Relaxed crystal structures

CaSi2 (I41/amd), relaxed in PBE:
{"group": "I4_1/amd", "origin": 1, "cell": {"a": 4.293, "c": 13.512}, "sites": [["Ca", "4a", 0, 0, 0], ["Si", "8e", 0, 0, 0.4146]]}

PrB2 (P6/mmm), relaxed in PBE:
{"group": "P6/mmm", "cell": {"a": 3.354, "c": 4.191}, "sites": [["Pr", "1a", 0, 0, 0], ["B", "2d", "1/3", "2/3", 0.5]]}

PrBeB (P63/mmc), relaxed in PBE:
{"group": "P6_3/mmc", "cell": {"a": 3.654, "c": 8.237}, "sites": [["Pr", "2a", 0, 0, 0], ["Be", "2c", "1/3", "2/3", 0.25], ["B", "2d", "1/3", "2/3", 0.75]]}

Pr2BeSi2B3 (Cmmm), relaxed in PBE:
{"group": "Cmmm", "cell": {"a": 4.076, "b": 28.839, "c": 4.217}, "sites": [["Pr", "4i", 0, 0.4333, 0], ["Pr", "4i", 0, 0.1903, 0], ["B", "4j", 0, 0.044, 0.5], ["B", "4h", 0.299, 0, 0.5], ["B", "4k", 0, 0, 0.2006], ["Si", "4j", 0, 0.1138, 0.5], ["Be", "4j", 0, 0.3511, 0.5], ["Si", "4j", 0, 0.273, 0.5]]}

Pr4Be3Si3B6 (Amm2), relaxed in PBE:
{"group": "Amm2", "cell": {"a": 4.189, "b": 4.073, "c": 28.814}, "sites": [["Pr", "2a", 0, 0, 0.5681], ["Pr", "2a", 0, 0, 0.1929], ["Pr", "2a", 0, 0, 0.8122], ["Pr", "2a", 0, 0, 0.4356], ["Si", "2b", 0.5, 0, 0.1161], ["Si", "2b", 0.5, 0, 0.732], ["Si", "2b", 0.5, 0, 0.351], ["Be", "2b", 0.5, 0, 0.6523], ["Be", "2b", 0.5, 0, 0.2717], ["Be", "2b", 0.5, 0, 0.8904], ["B", "2b", 0.5, 0, 0.0459], ["B", "2b", 0.5, 0, 0.9565], ["B", "4c", 0.201, 0, 0.0014], ["B", "4e", 0.5, 0.2988, 0.0016]]}

Pr2SiB5 (Cmmm), relaxed in PBE:
{"group": "Cmmm", "cell": {"a": 8.353, "b": 12.048, "c": 4.263}, "sites": [["Pr", "4g", 0.2964, 0, 0], ["Pr", "4i", 0, 0.2215, 0], ["B", "8q", 0.1098, 0.0772, 0.5], ["B", "8q", 0.2616, 0.1781, 0.5], ["B", "4k", 0, 0, 0.2061], ["Si", "4j", 0, 0.3947, 0.5]]}

PrNiSi2 (Cmcm), relaxed in PBE:
{"group": "Cmcm", "cell": {"a": 4.186, "b": 16.497, "c": 4.084}, "sites": [["Pr", "4c", 0, 0.1064, 0.25], ["Ni", "4c", 0, 0.3181, 0.25], ["Si", "4c", 0, 0.459, 0.25], ["Si", "4c", 0, 0.7503, 0.25]]}
